Relaxed crystal structures

SrCu3As2 (C2/m), relaxed in r2SCAN:
{"group": "C2/m", "cell": {"a": 15.426, "b": 4.049, "c": 7.512, "beta": 114.11}, "sites": [["Sr", "4i", 0.1432, 0, 0.0614], ["Cu", "4i", 0.0476, 0, 0.3965], ["Cu", "4i", 0.3093, 0, 0.5457], ["Cu", "4i", 0.4108, 0, 0.3614], ["As", "4i", 0.1951, 0, 0.6894], ["As", "4i", 0.4781, 0, 0.791]]}

Tb2CuAl (P4/mmm), relaxed in r2SCAN:
{"group": "P4/mmm", "cell": {"a": 3.468, "c": 7.385}, "sites": [["Tb", "2g", 0, 0, 0.2352], ["Cu", "1c", 0.5, 0.5, 0], ["Al", "1d", 0.5, 0.5, 0.5]]}

PaCu2In (Fm-3m), relaxed in r2SCAN:
{"group": "Fm-3m", "cell": {"a": 6.635}, "sites": [["Pa", "4a", 0, 0, 0], ["Cu", "8c", 0.25, 0.25, 0.25], ["In", "4b", 0.5, 0.5, 0.5]]}

Y3Cu2In3 (P-62m), relaxed in r2SCAN:
{"group": "P-62m", "cell": {"a": 7.473, "c": 3.793}, "sites": [["Y", "3f", 0.4103, 0, 0], ["Cu", "2d", "1/3", "2/3", 0.5], ["In", "3g", 0.7575, 0, 0.5]]}

TiCu (P4/nmm), relaxed in r2SCAN:
{"group": "P4/nmm", "origin": 2, "cell": {"a": 3.099, "c": 5.872}, "sites": [["Ti", "2c", 0.25, 0.25, 0.1458], ["Cu", "2c", 0.25, 0.25, 0.6089]]}

CuSn (P63/mmc), relaxed in r2SCAN:
{"group": "P6_3/mmc", "cell": {"a": 4.136, "c": 5.021}, "sites": [["Cu", "2a", 0, 0, 0], ["Sn", "2c", "1/3", "2/3", 0.25]]}

CuGa3 (Immm), relaxed in r2SCAN:
{"group": "Immm", "cell": {"a": 4.004, "b": 5.782, "c": 11.518}, "sites": [["Cu", "4i", 0, 0, 0.1657], ["Ga", "4g", 0, 0.2797, 0], ["Ga", "8l", 0, 0.2405, 0.3448]]}

YCuIn2 (I4/mmm), relaxed in r2SCAN:
{"group": "I4/mmm", "cell": {"a": 4.591, "c": 16.209}, "sites": [["Y", "4e", 0, 0, 0.1375], ["Cu", "4d", 0, 0.5, 0.25], ["In", "4c", 0, 0.5, 0], ["In", "4e", 0, 0, 0.3449]]}

Y3Cu6Sn5 (Immm), relaxed in r2SCAN:
{"group": "Immm", "cell": {"a": 4.282, "b": 9.895, "c": 12.741}, "sites": [["Y", "2a", 0, 0, 0], ["Y", "4i", 0, 0, 0.3118], ["Cu", "4h", 0, 0.1934, 0.5], ["Cu", "8l", 0, 0.2865, 0.1265], ["Sn", "2d", 0.5, 0, 0.5], ["Sn", "8l", 0, 0.352, 0.336]]}

Er3Cu2Ga3 (Cmcm), relaxed in r2SCAN:
{"group": "Cmcm", "cell": {"a": 4.252, "b": 10.189, "c": 14.255}, "sites": [["Er", "4c", 0, 0.1307, 0.25], ["Er", "8f", 0, 0.4051, 0.1075], ["Cu", "8f", 0, 0.2994, 0.6007], ["Ga", "4c", 0, 0.838, 0.25], ["Ga", "8f", 0, 0.1162, 0.0393]]}

Er2CuGa (P4/mmm), relaxed in r2SCAN:
{"group": "P4/mmm", "cell": {"a": 3.435, "c": 7.069}, "sites": [["Er", "2g", 0, 0, 0.2394], ["Cu", "1c", 0.5, 0.5, 0], ["Ga", "1d", 0.5, 0.5, 0.5]]}

Er2CuAl (P4/mmm), relaxed in r2SCAN:
{"group": "P4/mmm", "cell": {"a": 3.422, "c": 7.253}, "sites": [["Er", "2g", 0, 0, 0.2334], ["Cu", "1c", 0.5, 0.5, 0], ["Al", "1d", 0.5, 0.5, 0.5]]}

KCuSn2 (Cmcm), relaxed in r2SCAN:
{"group": "Cmcm", "cell": {"a": 4.257, "b": 13.719, "c": 7.533}, "sites": [["K", "4c", 0, 0.0406, 0.25], ["Cu", "4c", 0, 0.7747, 0.25], ["Sn", "8f", 0, 0.3306, 0.052]]}

ZrCu (Cm), relaxed in r2SCAN:
{"group": "Cm", "cell": {"a": 6.564, "b": 8.226, "c": 5.28, "beta": 103.06}, "sites": [["Zr", "2a", 0, 0, 0], ["Zr", "2a", 0.4975, 0, 0.0297], ["Zr", "4b", 0.135, 0.2779, 0.6106], ["Cu", "2a", 0.3064, 0, 0.4715], ["Cu", "2a", 0.8919, 0, 0.4571], ["Cu", "4b", 0.2868, 0.2505, 0.1705]]}

ThCu2In (Fm-3m), relaxed in r2SCAN:
{"group": "Fm-3m", "cell": {"a": 6.798}, "sites": [["Th", "4a", 0, 0, 0], ["Cu", "8c", 0.25, 0.25, 0.25], ["In", "4b", 0.5, 0.5, 0.5]]}
